Relaxed structures: P-3m1 Ge2Sb2Te5(0001) on R-3c TeO3(01-12)

5 cells of Ge2Sb2Te5(0001) on 3 of TeO3(01-12), with [1-100] along [20-2-1]; the film is strained by +2.2% and −4.8% in the plane and +1.6% along its normal. The learned potential PET-MAD placed the film on the substrate, for up to three pairs of terminations. DFT then relaxed up to 6 Å on each side of the interface, with the rest of the substrate held and the rest of the film rigid, and the same atoms of each slab alone.

The strained slab of P-3m1 Ge2Sb2Te5(0001) alone (20 Ge, 20 Sb and 50 Te atoms), relaxed in r2SCAN+rVV10:
90
Lattice="4.883 5.1811 0 -9.7661 5.1811 0 0 0 46.08" pbc="T T F"
Te -3.749 2.605 7.058
Te 0.158 3.642 7.058
Te 4.064 4.678 7.058
Te -6.679 5.714 7.058
Te -2.772 6.75 7.058
Sb 0.795 1.289 8.781
Sb -6.041 3.361 8.781
Sb -2.134 4.397 8.781
Sb 1.772 5.433 8.781
Sb -5.064 7.506 8.781
Te -1.499 2.037 10.823
Te 2.407 3.074 10.823
Te -4.429 5.146 10.823
Te -0.523 6.182 10.823
Te -3.452 9.291 10.823
Ge -3.799 2.829 12.498
Ge 0.108 3.865 12.498
Ge 4.014 4.902 12.498
Ge -6.728 5.938 12.498
Ge -2.822 6.974 12.498
Te 0.762 1.429 14.242
Te -6.074 3.501 14.242
Te -2.168 4.538 14.242
Te 1.739 5.574 14.242
Te -5.098 7.646 14.242
Ge -1.52 2.146 15.985
Ge 2.387 3.183 15.985
Ge -4.449 5.255 15.985
Ge -0.543 6.291 15.985
Ge -3.473 9.4 15.985
Te -3.8 2.843 17.666
Te 0.106 3.879 17.666
Te 4.013 4.915 17.666
Te -6.73 5.952 17.666
Te -2.824 6.988 17.666
Sb 0.748 1.498 19.726
Sb -6.088 3.57 19.726
Sb -2.182 4.606 19.726
Sb 1.725 5.643 19.726
Sb -5.112 7.715 19.726
Te -1.537 2.21 21.447
Te 2.369 3.246 21.447
Te -4.467 5.318 21.447
Te -0.561 6.355 21.447
Te -3.491 9.463 21.447
Te -3.78 2.736 24.634
Te 0.127 3.772 24.634
Te 4.033 4.809 24.634
Te -6.71 5.845 24.634
Te -2.803 6.881 24.634
Sb 0.77 1.393 26.359
Sb -6.066 3.465 26.359
Sb -2.16 4.502 26.359
Sb 1.747 5.538 26.359
Sb -5.09 7.61 26.359
Te -1.512 2.096 28.42
Te 2.394 3.132 28.42
Te -4.442 5.204 28.42
Te -0.536 6.24 28.42
Te -3.466 9.349 28.42
Ge -3.799 2.829 30.1
Ge 0.108 3.865 30.1
Ge 4.014 4.902 30.1
Ge -6.728 5.938 30.1
Ge -2.822 6.974 30.1
Te 0.762 1.429 31.844
Te -6.074 3.501 31.844
Te -2.168 4.538 31.844
Te 1.739 5.574 31.844
Te -5.098 7.646 31.844
Ge -1.52 2.146 33.587
Ge 2.387 3.183 33.587
Ge -4.449 5.255 33.587
Ge -0.543 6.291 33.587
Ge -3.473 9.4 33.587
Te -3.811 2.888 35.259
Te 0.095 3.925 35.259
Te 4.001 4.961 35.259
Te -6.741 5.997 35.259
Te -2.835 7.033 35.259
Sb 0.722 1.598 37.302
Sb -6.114 3.67 37.302
Sb -2.207 4.706 37.302
Sb 1.699 5.743 37.302
Sb -5.137 7.815 37.302
Te -1.565 2.331 39.022
Te 2.341 3.367 39.022
Te -4.495 5.44 39.022
Te -0.589 6.476 39.022
Te -3.519 9.585 39.022
